Relaxed structures from a DFT study of interstitial B in SiC (P63mc)

They can include metastable forms and reference structures, such as a clean host or a free molecule. Learned potentials proposed many of the starting structures, and made any amorphous part.

A periodic cell (BC80Si80, charge +2, net moment 1 μB), relaxed in HSE06:
161
Lattice="-6.1558 10.6622 0 7.6948 -2.6655 -10.0772 -12.3116 -5.3311 0" pbc="T T T"
Si -6.15 -5.332 -10.067
Si 1.542 -2.665 -10.074
Si -6.171 0.003 -10.072
Si -3.095 0.007 -10.065
Si 0.021 -0.01 -10.053
Si 3.084 -0.003 -10.072
Si -4.635 2.677 -10.065
Si -1.55 2.676 -10.065
Si -3.084 5.341 -10.072
C -6.139 -5.339 -8.15
C -3.076 -5.33 -8.167
C -7.695 -2.669 -8.189
C -4.619 -2.656 -8.197
C -1.542 -2.656 -8.198
C 1.538 -2.662 -8.188
C 4.611 -2.664 -8.189
C -9.235 -0.011 -8.199
C -6.16 0.003 -8.186
C -3.082 0.005 -8.187
C 0.002 0.001 -8.179
C 3.08 0 -8.185
C -10.772 2.66 -8.167
C -7.694 2.664 -8.192
C -4.622 2.669 -8.183
C -1.543 2.666 -8.187
C 1.533 2.665 -8.195
C -6.151 5.339 -8.195
C -3.079 5.334 -8.188
C -0.004 5.321 -8.201
Si -4.599 -6.231 -7.561
Si -6.157 -3.547 -7.558
Si -3.079 -3.531 -7.583
Si -0.001 -3.548 -7.565
Si -7.695 -0.893 -7.562
Si -4.621 -0.881 -7.557
Si -1.541 -0.882 -7.558
Si 1.541 -0.889 -7.551
Si 4.611 -0.891 -7.553
Si -9.22 1.757 -7.583
Si -6.156 1.778 -7.554
Si -3.082 1.781 -7.554
Si -0.002 1.779 -7.554
Si 3.075 1.777 -7.559
Si -7.673 4.439 -7.583
Si -4.614 4.446 -7.559
Si -1.544 4.442 -7.559
Si 1.536 4.438 -7.566
Si -3.084 7.109 -7.557
Si -0.019 7.094 -7.584
C -7.71 -6.219 -5.658
C -9.239 -3.551 -5.663
C -6.161 -3.542 -5.661
C -3.081 -3.514 -5.683
C -10.776 -0.889 -5.667
C -7.691 -0.891 -5.667
C -4.62 -0.883 -5.663
C -1.542 -0.881 -5.665
C 1.531 -0.887 -5.659
C -9.214 1.746 -5.688
C -12.347 1.757 -5.682
C -6.163 1.784 -5.658
C -3.08 1.778 -5.662
C -0.004 1.779 -5.662
C -7.658 4.442 -5.688
C -4.608 4.442 -5.665
C -1.544 4.439 -5.664
C -6.16 7.111 -5.668
C -3.084 7.109 -5.661
C -10.773 4.442 -5.532
Si -10.78 2.523 -5.157
Si -9.114 5.408 -5.156
Si -6.126 5.337 -5.05
Si -6.227 -5.29 -5.019
Si -7.708 -2.658 -5.037
Si -4.632 -2.648 -5.037
Si -1.528 -2.645 -5.046
Si -9.227 -0.026 -5.049
Si -6.157 0.005 -5.04
Si -3.08 0.005 -5.037
Si -0.005 0.005 -5.038
Si 3.058 0.007 -5.034
Si -7.701 2.67 -5.037
Si -4.615 2.666 -5.038
Si -1.542 2.664 -5.037
Si 1.532 2.664 -5.039
Si -3.076 5.331 -5.037
Si -0.011 5.309 -5.045
Si -4.622 8.001 -5.04
Si -1.562 8.002 -5.036
B -10.229 4.129 -3.999
C -4.628 -2.657 -3.152
C -12.306 0.034 -3.157
C -9.232 0.019 -3.159
C -6.15 -0.002 -3.153
C -13.869 2.673 -3.151
C -10.773 2.791 -3.201
C -9.339 5.267 -3.201
C -6.164 5.317 -3.161
C -7.72 7.971 -3.159
C -4.632 7.994 -3.151
C -9.257 -5.323 -3.146
C -10.782 -2.658 -3.148
C -7.711 -2.648 -3.147
C -3.077 0 -3.149
C -0.015 -0.005 -3.148
C -7.657 2.646 -3.144
C -4.602 2.663 -3.149
C -1.534 2.675 -3.147
C -3.08 5.332 -3.148
C -12.363 5.362 -3.132
Si -10.793 -4.439 -2.515
Si -7.743 -4.415 -2.503
Si -12.311 -1.766 -2.515
Si -9.249 -1.769 -2.515
Si -6.168 -1.769 -2.517
Si -3.087 -1.773 -2.517
Si -13.862 0.898 -2.516
Si -10.76 0.897 -2.537
Si -7.674 0.87 -2.512
Si -4.612 0.887 -2.516
Si -1.542 0.894 -2.514
Si -6.123 3.545 -2.511
Si -15.414 3.562 -2.517
Si -12.385 3.591 -2.49
Si -3.069 3.555 -2.512
Si -7.689 6.201 -2.537
Si -4.62 6.221 -2.519
Si -10.838 6.262 -2.49
Si -6.168 8.879 -2.517
Si -9.11 3.484 -2.415
C -10.775 0.916 -0.65
C -7.715 6.205 -0.652
C -10.783 -4.438 -0.617
C -12.313 -1.767 -0.619
C -9.244 -1.767 -0.62
C -6.16 -1.773 -0.626
C -13.858 0.896 -0.626
C -7.693 0.89 -0.623
C -4.618 0.89 -0.624
C -1.541 0.892 -0.616
C -15.399 3.557 -0.625
C -12.322 3.565 -0.616
C -9.23 3.552 -0.589
C -6.152 3.55 -0.621
C -3.072 3.552 -0.612
C -13.866 6.23 -0.617
C -10.785 6.222 -0.615
C -4.625 6.215 -0.628
C -9.24 8.886 -0.626
C -6.165 8.883 -0.622
Si -10.78 -2.662 0
Si -7.699 -2.655 -0.002
Si -12.32 0.012 -0.011
Si -9.234 0.011 -0.008
Si -3.083 0.003 -0.002
Si -0.007 0.001 -0.001
Si -15.399 5.333 -0.003
Si -6.16 5.326 -0.005
Si -3.083 5.33 0
Si -7.706 7.993 -0.013
Si -4.624 7.991 -0.007

A periodic cell (BC80Si80, charge +1), relaxed in HSE06:
161
Lattice="-6.1558 10.6622 0 7.6948 -2.6655 -10.0772 -12.3116 -5.3311 0" pbc="T T T"
Si -3.077 -5.333 -10.072
Si 0.001 -5.334 -10.07
Si -4.619 -2.667 -10.069
Si -1.535 -2.664 -10.067
Si 1.545 -2.667 -10.069
Si -6.159 0.003 -10.072
Si -3.077 0.002 -10.068
Si 0.005 0.005 -10.067
Si 3.078 0 -10.074
Si -4.62 2.669 -10.07
Si -1.539 2.669 -10.075
C -6.159 -5.326 -8.188
C -3.076 -5.323 -8.185
C -7.692 -2.669 -8.188
C -4.616 -2.665 -8.184
C -1.534 -2.66 -8.183
C 1.545 -2.667 -8.182
C 4.637 -2.676 -8.189
C -9.196 -0.021 -8.233
C -6.15 -0.001 -8.185
C -3.076 -0.002 -8.185
C 0.005 0.008 -8.181
C 3.082 0.003 -8.183
C -10.773 2.71 -8.233
C -7.717 2.654 -8.19
C -4.626 2.663 -8.182
C -1.546 2.66 -8.186
C 1.54 2.689 -8.189
C -6.164 5.327 -8.183
C -3.088 5.33 -8.188
C -0.039 5.31 -8.232
Si -4.618 -6.207 -7.58
Si -6.157 -3.555 -7.562
Si 0.003 -3.556 -7.558
Si -3.073 -3.549 -7.558
Si -7.686 -0.894 -7.58
Si -4.613 -0.888 -7.558
Si -1.533 -0.882 -7.556
Si 1.544 -0.887 -7.56
Si 4.623 -0.9 -7.568
Si -9.303 1.738 -7.595
Si -6.176 1.778 -7.565
Si -3.085 1.775 -7.559
Si 0.009 1.794 -7.566
Si 3.07 1.789 -7.568
Si -7.705 4.427 -7.566
Si -4.625 4.441 -7.56
Si -1.552 4.437 -7.581
Si 1.539 4.521 -7.596
Si -3.061 7.108 -7.567
Si 0.067 7.07 -7.596
B -10.772 0.89 -6.085
C -7.679 -6.233 -5.665
C -6.154 -3.553 -5.664
C -9.238 -3.534 -5.664
C -3.071 -3.546 -5.663
C -7.673 -0.901 -5.669
C -4.613 -0.89 -5.663
C -1.531 -0.878 -5.663
C 1.544 -0.887 -5.665
C -10.773 -0.795 -5.671
C -12.232 1.732 -5.671
C -9.315 1.731 -5.669
C -6.186 1.771 -5.662
C -3.091 1.774 -5.664
C 0.007 1.805 -5.664
C -7.716 4.422 -5.663
C -4.627 4.439 -5.664
C -1.564 4.43 -5.672
C -10.773 4.47 -5.67
C -6.151 7.102 -5.664
C -3.051 7.102 -5.665
Si -6.162 -5.317 -5.034
Si -10.772 -2.659 -5.021
Si -7.686 -2.677 -5.034
Si -4.613 -2.664 -5.037
Si -1.53 -2.658 -5.04
Si -6.139 -0.002 -5.033
Si -3.076 -0.001 -5.04
Si 0.009 0.009 -5.041
Si 3.078 -0.001 -5.042
Si -13.846 2.664 -5.021
Si -7.703 2.662 -5.017
Si -4.63 2.664 -5.038
Si -1.554 2.653 -5.037
Si -10.773 2.78 -4.951
Si -9.227 5.349 -5.035
Si -6.164 5.323 -5.041
Si -3.098 5.328 -5.037
Si -0.1 5.275 -4.953
Si -4.609 7.996 -5.042
Si -9.136 -0.056 -4.95
C -9.229 -5.328 -3.158
C -4.618 -2.666 -3.151
C -3.079 0.001 -3.155
C 0.003 0.006 -3.155
C -4.622 2.664 -3.151
C -1.542 2.666 -3.151
C -6.16 5.327 -3.156
C -3.08 5.329 -3.151
C -7.693 7.999 -3.154
C -4.613 7.996 -3.156
C -10.772 -2.654 -3.145
C -7.694 -2.665 -3.147
C -12.319 -0.003 -3.117
C -9.227 -0.002 -3.114
C -6.155 -0.001 -3.146
C -13.841 2.662 -3.146
C -10.773 2.674 -3.115
C -7.704 2.661 -3.141
C -12.311 5.333 -3.147
C -9.236 5.333 -3.149
Si -10.769 -4.444 -2.523
Si -7.695 -4.442 -2.513
Si -12.319 -1.793 -2.497
Si -9.228 -1.791 -2.494
Si -6.153 -1.778 -2.512
Si -3.079 -1.775 -2.524
Si -13.869 0.891 -2.497
Si -10.773 0.889 -2.499
Si -7.677 0.892 -2.492
Si -4.613 0.888 -2.514
Si -1.543 0.886 -2.523
Si -15.391 3.558 -2.524
Si -12.322 3.567 -2.494
Si -9.223 3.568 -2.494
Si -6.153 3.557 -2.514
Si -3.084 3.552 -2.516
Si -10.773 6.224 -2.513
Si -7.693 6.222 -2.522
Si -4.623 6.217 -2.524
Si -6.154 8.887 -2.525
C -10.767 -4.437 -0.637
C -12.313 -1.778 -0.615
C -9.233 -1.776 -0.613
C -6.158 -1.777 -0.62
C -13.853 0.889 -0.615
C -10.773 0.889 -0.617
C -7.691 0.891 -0.61
C -4.616 0.889 -0.622
C -1.544 0.892 -0.636
C -15.383 3.557 -0.637
C -12.312 3.556 -0.613
C -9.232 3.555 -0.613
C -6.155 3.556 -0.622
C -3.079 3.554 -0.624
C -13.852 6.22 -0.622
C -10.775 6.219 -0.621
C -7.696 6.215 -0.635
C -4.618 6.214 -0.637
C -9.24 8.888 -0.636
C -6.155 8.887 -0.633
Si -3.075 -0.002 0
Si 0 0.013 -0.027
Si -1.544 2.663 0
Si -15.393 5.33 0.001
Si -6.157 5.336 0
Si -3.083 5.329 0
Si -10.774 7.998 -0.001
Si -7.706 7.992 -0.027
Si -4.607 7.991 -0.027

A periodic cell (BC80Si80, charge +1), relaxed in HSE06:
161
Lattice="-6.1558 10.6622 0 7.6948 -2.6655 -10.0772 -12.3116 -5.3311 0" pbc="T T T"
Si -3.074 -5.332 -10.075
Si -0.004 -5.332 -10.074
Si -7.694 -2.664 -10.072
Si 1.521 -2.668 -10.056
Si -9.23 -0.001 -10.074
Si 3.075 0.014 -10.055
Si -7.687 2.664 -10.073
Si 1.544 2.667 -10.069
Si -6.146 -5.308 -10.039
Si -10.744 2.66 -10.04
Si -3.095 5.313 -10.041
Si 0.019 5.314 -10.041
C -6.154 -5.324 -8.164
C -3.079 -5.332 -8.187
C -7.694 -2.666 -8.183
C -4.62 -2.68 -8.209
C -1.541 -2.672 -8.196
C 1.535 -2.666 -8.178
C 4.615 -2.665 -8.191
C -9.236 0 -8.185
C -6.171 0.004 -8.208
C -3.082 0.003 -8.189
C 0.006 0.003 -8.196
C 3.079 0.003 -8.176
C -10.763 2.663 -8.166
C -7.694 2.665 -8.184
C -4.629 2.675 -8.206
C -1.526 2.675 -8.209
C 1.543 2.666 -8.182
C -6.16 5.332 -8.187
C -3.085 5.326 -8.167
C 0.007 5.327 -8.167
Si -3.081 -3.556 -7.564
Si -0.003 -3.556 -7.555
Si -7.702 -0.889 -7.559
Si -4.65 -0.907 -7.62
Si -1.521 -0.899 -7.591
Si 1.541 -0.888 -7.553
Si 4.618 -0.889 -7.55
Si -6.157 1.777 -7.564
Si -3.078 1.814 -7.618
Si 0.003 1.779 -7.563
Si -7.697 4.442 -7.555
Si -4.626 4.445 -7.553
Si -3.079 7.107 -7.55
Si 0.002 7.108 -7.55
Si -4.614 -6.218 -7.546
Si -6.157 -3.551 -7.547
Si -9.228 1.773 -7.545
Si 3.08 1.779 -7.549
Si -1.538 4.442 -7.55
Si 1.543 4.44 -7.545
C -7.692 -6.223 -5.66
C -9.23 -3.554 -5.656
C -6.154 -3.552 -5.652
C -3.079 -3.554 -5.666
C -10.776 -0.891 -5.656
C -7.708 -0.888 -5.665
C -4.672 -0.919 -5.742
C -1.531 -0.891 -5.69
C 1.541 -0.89 -5.661
C -12.313 1.776 -5.659
C -9.233 1.776 -5.655
C -6.156 1.777 -5.663
C -3.078 1.838 -5.739
C 0.003 1.777 -5.665
C -10.771 4.443 -5.656
C -7.696 4.444 -5.66
C -4.625 4.449 -5.663
C -1.539 4.438 -5.655
C -6.157 7.112 -5.664
C -3.077 7.106 -5.658
Si -3.119 0.022 -5.386
Si -6.179 0.002 -5.05
Si -9.226 -5.332 -5.039
Si -6.154 -5.332 -5.038
Si -10.768 -2.666 -5.036
Si -7.694 -2.663 -5.034
Si -4.613 -2.668 -5.047
Si -1.542 -2.673 -5.045
Si -9.244 0 -5.036
Si 0.011 0.006 -5.043
Si -10.774 2.665 -5.037
Si -7.699 2.668 -5.036
Si -4.629 2.68 -5.049
Si -1.532 2.662 -5.047
Si -9.234 5.33 -5.037
Si -6.159 5.336 -5.041
Si -3.08 5.328 -5.037
Si -0.002 5.331 -5.038
Si -4.614 7.995 -5.037
Si -1.538 7.995 -5.036
B -3.533 0.255 -3.53
C -9.196 -5.335 -3.153
C -12.324 -0.002 -3.151
C 0.098 -0.009 -3.152
C -12.303 5.333 -3.151
C -6.15 5.337 -3.155
C -7.645 7.933 -3.155
C -10.766 -2.669 -3.147
C -7.688 -2.662 -3.145
C -4.601 -2.644 -3.144
C -9.272 -0.001 -3.149
C -6.259 -0.003 -3.149
C -1.541 2.641 -3.144
C -13.847 2.662 -3.149
C -10.78 2.665 -3.15
C -7.707 2.673 -3.145
C -4.656 2.741 -3.148
C -9.232 5.333 -3.147
C -3.075 5.321 -3.147
C -4.601 7.989 -3.148
C -2.571 -0.283 -2.76
Si -10.706 -4.444 -2.516
Si -7.679 -4.44 -2.519
Si -12.304 -1.77 -2.519
Si -9.234 -1.774 -2.516
Si -6.162 -1.771 -2.5
Si -13.856 0.887 -2.52
Si -10.794 0.89 -2.519
Si -7.767 0.894 -2.513
Si -4.892 1.04 -2.451
Si -15.379 3.552 -2.52
Si -12.313 3.554 -2.521
Si -9.247 3.556 -2.52
Si -6.185 3.596 -2.513
Si -3.08 3.552 -2.5
Si -10.775 6.214 -2.519
Si -7.671 6.185 -2.519
Si -4.609 6.215 -2.515
Si -6.128 8.872 -2.509
Si -3.009 -1.996 -2.398
Si -1.301 0.942 -2.396
C -10.76 -4.444 -0.62
C -12.309 -1.779 -0.627
C -9.234 -1.777 -0.624
C -6.154 -1.776 -0.61
C -13.854 0.887 -0.627
C -10.778 0.89 -0.626
C -7.706 0.89 -0.621
C -4.639 0.899 -0.607
C -3.075 3.55 -0.609
C -15.393 3.557 -0.628
C -12.315 3.554 -0.627
C -9.237 3.556 -0.626
C -6.158 3.559 -0.621
C -13.85 6.223 -0.628
C -10.774 6.218 -0.625
C -7.685 6.216 -0.625
C -4.615 6.219 -0.621
C -6.158 8.887 -0.614
C -1.499 0.913 -0.548
C -9.236 8.841 -0.55
Si -12.314 -0.004 -0.013
Si -9.243 -0.003 -0.004
Si -3.075 -0.002 -0.001
Si -13.858 2.667 -0.014
Si -10.776 2.667 -0.01
Si -7.698 2.67 -0.003
Si -12.319 5.332 -0.012
Si -9.227 5.334 -0.012

A periodic cell (BC80Si80, net moment 0.5 μB), relaxed in HSE06:
161
Lattice="-6.1558 10.6622 0 7.6948 -2.6655 -10.0772 -12.3116 -5.3311 0" pbc="T T T"
Si 0.001 -5.335 -10.072
Si -4.619 -2.668 -10.071
Si -1.534 -2.666 -10.07
Si 1.545 -2.668 -10.072
Si -3.077 0 -10.07
Si 0.006 0.003 -10.07
Si -4.619 2.667 -10.073
C -6.159 -5.326 -8.189
C -3.075 -5.323 -8.188
C -7.692 -2.669 -8.19
C -4.616 -2.665 -8.184
C -1.534 -2.661 -8.185
C 1.545 -2.667 -8.183
C 4.637 -2.676 -8.19
C -9.197 -0.021 -8.233
C -6.149 -0.001 -8.188
C -3.076 -0.002 -8.185
C 0.006 0.008 -8.183
C 3.083 0.003 -8.185
C -10.773 2.711 -8.236
C -7.718 2.653 -8.189
C -4.625 2.663 -8.184
C -1.546 2.66 -8.188
C 1.54 2.689 -8.19
C -6.164 5.327 -8.183
C -3.088 5.33 -8.19
C -0.039 5.309 -8.235
Si -4.617 -6.207 -7.58
Si -6.158 -3.554 -7.559
Si 0.004 -3.556 -7.557
Si -3.073 -3.55 -7.557
Si -7.686 -0.894 -7.578
Si -4.614 -0.888 -7.556
Si -1.532 -0.882 -7.556
Si 1.544 -0.887 -7.559
Si 4.623 -0.901 -7.566
Si -9.307 1.738 -7.589
Si -6.175 1.777 -7.564
Si -3.084 1.775 -7.558
Si 0.009 1.794 -7.565
Si 3.071 1.789 -7.567
Si -7.706 4.427 -7.564
Si -4.625 4.441 -7.559
Si -1.552 4.437 -7.58
Si 1.537 4.523 -7.591
Si -3.061 7.108 -7.566
Si 0.07 7.069 -7.593
B -10.778 0.892 -6.082
C -7.68 -6.233 -5.665
C -6.156 -3.552 -5.663
C -9.238 -3.532 -5.666
C -3.071 -3.545 -5.664
C -7.671 -0.899 -5.672
C -4.613 -0.888 -5.663
C -1.53 -0.876 -5.664
C 1.544 -0.886 -5.666
C -10.776 -0.791 -5.669
C -12.234 1.733 -5.671
C -9.317 1.734 -5.668
C -6.183 1.772 -5.664
C -3.091 1.775 -5.663
C 0.008 1.808 -5.664
C -7.717 4.422 -5.664
C -4.627 4.44 -5.665
C -1.567 4.43 -5.674
C -10.772 4.471 -5.673
C -6.152 7.103 -5.664
C -3.053 7.104 -5.665
Si -6.161 -5.319 -5.033
Si -10.77 -2.654 -5.017
Si -7.689 -2.673 -5.033
Si -4.614 -2.664 -5.037
Si -1.53 -2.657 -5.039
Si -6.142 0.001 -5.032
Si -3.076 -0.001 -5.039
Si 0.01 0.012 -5.04
Si 3.077 0.002 -5.042
Si -13.842 2.662 -5.018
Si -7.702 2.66 -5.013
Si -4.631 2.666 -5.037
Si -1.554 2.655 -5.037
Si -9.229 5.349 -5.035
Si -6.165 5.322 -5.04
Si -3.097 5.33 -5.036
Si -0.107 5.279 -4.951
Si -4.609 7.998 -5.042
Si -9.132 -0.054 -4.947
Si -10.778 2.782 -4.95
C -9.229 -5.328 -3.158
C -4.617 -2.665 -3.152
C -3.078 0.002 -3.156
C 0.003 0.006 -3.156
C -4.622 2.664 -3.151
C -1.541 2.668 -3.152
C -6.16 5.329 -3.157
C -3.081 5.329 -3.151
C -7.694 7.998 -3.155
C -4.613 7.997 -3.157
C -10.772 -2.655 -3.144
C -7.693 -2.664 -3.147
C -12.318 -0.002 -3.116
C -9.227 -0.001 -3.113
C -6.154 -0.001 -3.145
C -13.843 2.662 -3.144
C -10.772 2.672 -3.114
C -7.701 2.664 -3.139
C -12.311 5.333 -3.148
C -9.236 5.332 -3.15
Si -10.769 -4.443 -2.528
Si -7.693 -4.442 -2.514
Si -12.316 -1.791 -2.5
Si -9.23 -1.788 -2.501
Si -6.152 -1.779 -2.514
Si -3.079 -1.774 -2.528
Si -13.869 0.891 -2.504
Si -10.77 0.887 -2.499
Si -7.681 0.894 -2.499
Si -4.612 0.887 -2.517
Si -1.542 0.888 -2.526
Si -15.389 3.558 -2.526
Si -12.323 3.566 -2.502
Si -9.222 3.564 -2.496
Si -6.154 3.557 -2.519
Si -3.084 3.551 -2.52
Si -10.773 6.224 -2.518
Si -7.693 6.22 -2.525
Si -4.622 6.218 -2.527
Si -6.154 8.887 -2.529
C -10.766 -4.439 -0.639
C -12.312 -1.78 -0.616
C -9.231 -1.778 -0.616
C -6.158 -1.778 -0.621
C -13.852 0.887 -0.618
C -10.772 0.886 -0.616
C -7.69 0.889 -0.613
C -4.615 0.887 -0.623
C -1.543 0.891 -0.638
C -15.383 3.555 -0.638
C -12.311 3.554 -0.616
C -9.232 3.553 -0.614
C -6.154 3.554 -0.624
C -3.078 3.553 -0.627
C -13.852 6.218 -0.623
C -10.774 6.218 -0.624
C -7.696 6.213 -0.637
C -4.617 6.213 -0.638
C -9.239 8.886 -0.638
C -6.155 8.885 -0.635
Si -10.771 -2.669 0.001
Si -3.074 -0.003 -0.001
Si 0.001 0.012 -0.03
Si -13.852 2.666 0.001
Si -4.616 2.664 0.001
Si -1.543 2.662 -0.002
Si -15.393 5.328 0.001
Si -9.233 5.333 0
Si -6.156 5.335 -0.001
Si -3.082 5.328 -0.003
Si -10.773 7.997 -0.004
Si -7.705 7.991 -0.03
Si -4.607 7.99 -0.028

A periodic cell (BC80Si80, net moment 1 μB), relaxed in HSE06:
161
Lattice="-6.1558 10.6622 0 7.6948 -2.6655 -10.0772 -12.3116 -5.3311 0" pbc="T T T"
Si -3.071 -5.331 -10.075
Si 0.001 -5.33 -10.074
Si -7.692 -2.668 -10.072
Si 1.533 -2.666 -10.064
Si -9.232 0 -10.073
Si 3.08 -0.001 -10.063
Si -7.681 2.665 -10.072
Si 1.548 2.66 -10.068
Si -6.133 -5.302 -10.025
Si -10.731 2.666 -10.026
Si -3.092 5.299 -10.027
Si 0.021 5.3 -10.027
C -6.151 -5.316 -8.152
C -3.078 -5.331 -8.185
C -7.692 -2.666 -8.182
C -4.619 -2.678 -8.21
C -1.541 -2.67 -8.196
C 1.537 -2.666 -8.181
C 4.619 -2.668 -8.215
C -9.234 -0.001 -8.183
C -6.172 0.005 -8.211
C -3.081 0.004 -8.196
C 0.008 0.003 -8.197
C 3.081 0 -8.179
C -10.755 2.66 -8.153
C -7.692 2.665 -8.181
C -4.63 2.674 -8.209
C -1.524 2.674 -8.211
C 1.546 2.663 -8.18
C -6.161 5.333 -8.185
C -3.09 5.32 -8.154
C 0.014 5.321 -8.154
Si -3.08 -3.553 -7.561
Si -0.001 -3.554 -7.555
Si -7.7 -0.89 -7.558
Si -4.648 -0.904 -7.618
Si -1.523 -0.895 -7.586
Si 1.543 -0.89 -7.554
Si 4.621 -0.898 -7.56
Si -6.154 1.776 -7.562
Si -3.077 1.814 -7.617
Si 0.003 1.777 -7.561
Si -7.696 4.443 -7.553
Si -3.071 7.11 -7.559
Si -0.001 7.11 -7.556
Si -4.613 -6.218 -7.543
Si -6.154 -3.547 -7.54
Si -9.225 1.771 -7.539
Si 3.083 1.775 -7.549
Si -4.628 4.444 -7.547
Si -1.537 4.44 -7.546
Si 1.547 4.437 -7.539
C -4.679 -0.917 -5.755
C -3.081 1.845 -5.753
C -7.69 -6.224 -5.663
C -9.229 -3.556 -5.655
C -3.08 -3.55 -5.664
C -10.774 -0.894 -5.65
C -7.71 -0.888 -5.665
C -1.53 -0.889 -5.694
C 1.541 -0.889 -5.66
C -12.313 1.777 -5.659
C -6.157 1.777 -5.662
C 0.001 1.777 -5.664
C -10.769 4.444 -5.652
C -7.697 4.445 -5.658
C -1.539 4.436 -5.651
C -4.629 4.451 -5.66
C -6.159 7.115 -5.662
C -3.076 7.107 -5.66
C -6.152 -3.548 -5.646
C -9.231 1.774 -5.649
Si -3.125 0.028 -5.341
Si -9.225 -5.334 -5.039
Si -6.154 -5.33 -5.038
Si -10.769 -2.669 -5.033
Si -7.693 -2.661 -5.032
Si -4.61 -2.655 -5.041
Si -1.544 -2.663 -5.038
Si -9.243 -0.002 -5.031
Si -6.176 -0.001 -5.048
Si 0.004 0.005 -5.037
Si -10.774 2.665 -5.037
Si -7.697 2.668 -5.032
Si -4.624 2.679 -5.046
Si -1.54 2.655 -5.043
Si -9.233 5.335 -5.034
Si -6.16 5.339 -5.037
Si -3.081 5.328 -5.037
Si -0.004 5.33 -5.038
Si -4.615 7.996 -5.036
Si -1.539 7.995 -5.037
B -3.48 0.222 -3.518
C -9.195 -5.335 -3.152
C -6.273 -0.004 -3.152
C -4.659 2.75 -3.151
C -12.302 5.335 -3.15
C -6.153 5.339 -3.152
C -7.651 7.937 -3.151
C -10.766 -2.669 -3.144
C -7.689 -2.662 -3.143
C -4.595 -2.636 -3.137
C -12.326 -0.004 -3.15
C -9.276 0 -3.146
C 0.096 -0.004 -3.148
C -1.543 2.633 -3.139
C -13.848 2.663 -3.149
C -10.78 2.665 -3.149
C -7.708 2.674 -3.143
C -9.232 5.336 -3.144
C -3.076 5.321 -3.146
C -4.606 7.991 -3.145
Si -10.71 -4.447 -2.515
Si -7.678 -4.439 -2.519
Si -12.31 -1.776 -2.518
Si -9.234 -1.774 -2.515
Si -6.158 -1.766 -2.5
C -2.627 -0.248 -2.522
Si -13.857 0.885 -2.52
Si -10.796 0.889 -2.519
Si -7.763 0.893 -2.513
Si -4.86 1.018 -2.492
Si -3.081 3.546 -2.501
Si -15.382 3.552 -2.52
Si -12.313 3.556 -2.521
Si -9.245 3.558 -2.52
Si -6.179 3.593 -2.513
Si -10.773 6.223 -2.518
Si -7.671 6.192 -2.517
Si -4.611 6.216 -2.515
Si -6.142 8.88 -2.506
Si -3 -1.971 -2.371
Si -1.315 0.922 -2.371
C -10.746 -4.444 -0.617
C -12.302 -1.771 -0.626
C -9.231 -1.776 -0.623
C -6.149 -1.779 -0.607
C -13.853 0.886 -0.627
C -10.776 0.892 -0.627
C -7.704 0.889 -0.621
C -4.638 0.897 -0.624
C -3.07 3.547 -0.607
C -15.392 3.557 -0.628
C -12.316 3.552 -0.629
C -9.234 3.555 -0.627
C -6.152 3.555 -0.62
C -13.846 6.223 -0.628
C -10.776 6.209 -0.624
C -7.676 6.207 -0.623
C -4.613 6.218 -0.619
C -6.159 8.889 -0.606
C -1.449 0.94 -0.508
C -9.234 8.785 -0.509
Si -3.05 -0.015 -0.077
Si -12.31 -0.001 -0.012
Si -9.239 -0.001 -0.003
Si -13.859 2.666 -0.014
Si -10.774 2.667 -0.01
Si -7.693 2.668 -0.005
Si -12.318 5.328 -0.012
Si -9.223 5.333 -0.013
